Relaxed structures: Fddd RuGa2(111) on Cmc21 K2S3(110)

2 cells of RuGa2(111) on 1 of K2S3(110), with [01-1] along [1-10]; the film is strained by +3.9% and −4.0% in the plane and +0.1% along its normal. The learned potential PET-MAD placed the film on the substrate, for up to three pairs of terminations. DFT then relaxed up to 6 Å on each side of the interface, with the rest of the substrate held and the rest of the film rigid, and the same atoms of each slab alone.

The interface (48 Ga, 16 K, 24 Ru and 24 S atoms), relaxed in r2SCAN+rVV10:
112
Lattice="6.1305 0 0 0 7.3464 0 0 0 60.48" pbc="T T F"
S 2.32 0.836 7.449
K 5.366 0.17 7.548
S 1.277 2.196 8.616
K 1.996 5.571 9.298
S 5.08 4.868 9.428
S 0.63 1.19 10.333
K 3.714 2.012 10.452
S 4.521 6.028 11.077
S 3.162 4.857 12.159
K 0.095 3.683 12.387
K 1.27 0.01 13.246
S 4.366 1.186 13.461
S 3.016 2.363 14.533
K 3.821 5.715 15.125
S 0.783 4.859 15.337
S 2.392 1.186 16.139
K 5.485 2.042 16.351
S 0.159 6.037 16.944
S 4.94 4.859 18.016
K 1.905 3.683 18.23
K 3.087 0.01 19.101
S 0.052 1.186 19.315
S 4.833 2.363 20.387
K 5.638 5.715 20.98
S 2.6 4.859 21.192
S 4.21 1.186 21.994
K 1.171 2.042 22.206
S 1.976 6.037 22.799
S 0.626 4.859 23.871
K 3.723 3.683 24.085
K 4.835 7.292 24.855
S 1.856 1.191 25.068
S 0.442 2.344 26.088
K 1.028 5.465 27.119
S 5.817 1.054 27.545
S 4.064 5.281 27.585
K 2.723 1.384 28.008
K 5.057 3.216 29.488
S 4.126 6.291 29.502
S 1.899 3.508 30.291
Ga 2.369 1.74 31.534
Ga 5.539 5.979 31.455
Ga 2.716 6.194 31.881
Ga 5.447 2.783 32.445
Ru 1.142 4.422 32.507
Ru 4.291 0.639 32.665
Ru 4.332 5.143 33.615
Ru 1.155 1.557 33.698
Ga 3.242 2.924 33.76
Ga 0.347 6.583 33.764
Ga 3.08 7.309 34.697
Ga 0.095 3.696 34.807
Ga 5.215 1.339 35.097
Ga 2.232 5.006 35.067
Ga 2.149 2.156 36.006
Ga 5.176 5.866 35.975
Ru 4.179 3.584 36.317
Ru 1.11 7.245 36.309
Ru 4.134 0.643 37.24
Ru 1.069 4.316 37.24
Ga 0.041 2.072 37.522
Ga 3.107 5.745 37.522
Ga 3.033 2.848 38.457
Ga 6.098 6.521 38.457
Ga 2.072 0.546 38.771
Ga 5.137 4.219 38.771
Ga 5.056 1.318 39.706
Ga 1.991 4.991 39.706
Ru 0.966 2.747 39.984
Ru 4.031 6.42 39.984
Ru 3.99 3.482 40.936
Ru 0.925 7.155 40.936
Ga 2.963 1.237 41.219
Ga 6.028 4.91 41.219
Ga 5.955 2.013 42.154
Ga 2.889 5.686 42.154
Ga 1.928 3.384 42.467
Ga 4.994 7.058 42.467
Ga 1.847 0.483 43.402
Ga 4.913 4.156 43.402
Ru 3.888 1.912 43.68
Ru 0.822 5.585 43.68
Ru 0.781 2.647 44.633
Ru 3.846 6.32 44.633
Ga 5.885 0.402 44.916
Ga 2.819 4.076 44.916
Ga 2.746 1.179 45.85
Ga 5.811 4.852 45.85
Ga 4.85 2.55 46.164
Ga 1.785 6.223 46.164
Ga 1.704 3.322 47.099
Ga 4.769 6.995 47.099
Ru 0.679 1.077 47.377
Ru 3.744 4.751 47.377
Ru 3.703 1.831 48.292
Ru 0.638 5.505 48.292
Ga 5.756 3.252 48.62
Ga 2.691 6.925 48.62
Ga 5.671 0.421 49.55
Ga 2.605 4.094 49.55
Ga 1.683 1.769 49.91
Ga 4.749 5.442 49.91
Ga 4.495 2.529 50.735
Ga 1.43 6.202 50.735
Ru 3.592 0.243 50.95
Ru 0.527 3.916 50.95
Ru 0.583 1.028 52.042
Ru 3.649 4.701 52.042
Ga 2.291 2.713 52.538
Ga 5.356 6.386 52.538
Ga 5.367 3.016 53.03
Ga 2.301 6.689 53.03

The strained slab of Fddd RuGa2(111) alone (48 Ga and 24 Ru atoms), relaxed in r2SCAN+rVV10:
72
Lattice="6.1305 0 0 0 7.3464 0 0 0 34.56" pbc="T T F"
Ga 2.58 2.477 6.553
Ga 5.645 6.151 6.553
Ga 5.606 2.789 7.048
Ga 2.541 6.462 7.048
Ru 4.281 0.767 7.566
Ru 1.216 4.441 7.566
Ru 1.242 1.585 8.612
Ru 4.308 5.258 8.612
Ga 3.447 2.941 8.854
Ga 0.382 6.614 8.854
Ga 3.134 0.034 9.688
Ga 0.069 3.707 9.688
Ga 5.297 1.362 10.047
Ga 2.232 5.035 10.047
Ga 2.14 2.216 10.968
Ga 5.205 5.889 10.968
Ru 4.204 3.622 11.28
Ru 1.138 7.295 11.28
Ru 4.157 0.69 12.212
Ru 1.092 4.363 12.212
Ga 0.064 2.118 12.495
Ga 3.13 5.791 12.495
Ga 3.056 2.894 13.429
Ga 6.121 6.567 13.429
Ga 2.095 0.592 13.743
Ga 5.16 4.265 13.743
Ga 5.079 1.364 14.678
Ga 2.014 5.037 14.678
Ru 0.989 2.793 14.956
Ru 4.054 6.466 14.956
Ru 4.013 3.528 15.909
Ru 0.948 7.201 15.909
Ga 2.986 1.283 16.192
Ga 6.051 4.957 16.192
Ga 5.978 2.059 17.126
Ga 2.913 5.733 17.126
Ga 1.951 3.431 17.44
Ga 5.017 7.104 17.44
Ga 1.871 0.529 18.375
Ga 4.936 4.203 18.375
Ru 3.911 1.958 18.653
Ru 0.846 5.632 18.653
Ru 0.804 2.693 19.605
Ru 3.869 6.367 19.605
Ga 5.908 0.449 19.888
Ga 2.842 4.122 19.888
Ga 2.769 1.225 20.823
Ga 5.834 4.898 20.823
Ga 4.873 2.596 21.136
Ga 1.808 6.269 21.136
Ga 1.727 3.368 22.071
Ga 4.792 7.041 22.071
Ru 0.702 1.124 22.349
Ru 3.767 4.797 22.349
Ru 3.726 1.878 23.264
Ru 0.661 5.551 23.264
Ga 5.779 3.298 23.592
Ga 2.714 6.971 23.592
Ga 5.694 0.467 24.523
Ga 2.628 4.14 24.523
Ga 1.706 1.815 24.883
Ga 4.772 5.489 24.883
Ga 4.518 2.576 25.707
Ga 1.453 6.249 25.707
Ru 3.615 0.289 25.922
Ru 0.55 3.962 25.922
Ru 0.606 1.074 27.014
Ru 3.672 4.747 27.014
Ga 2.314 2.759 27.511
Ga 5.379 6.432 27.511
Ga 5.39 3.062 28.002
Ga 2.324 6.736 28.002
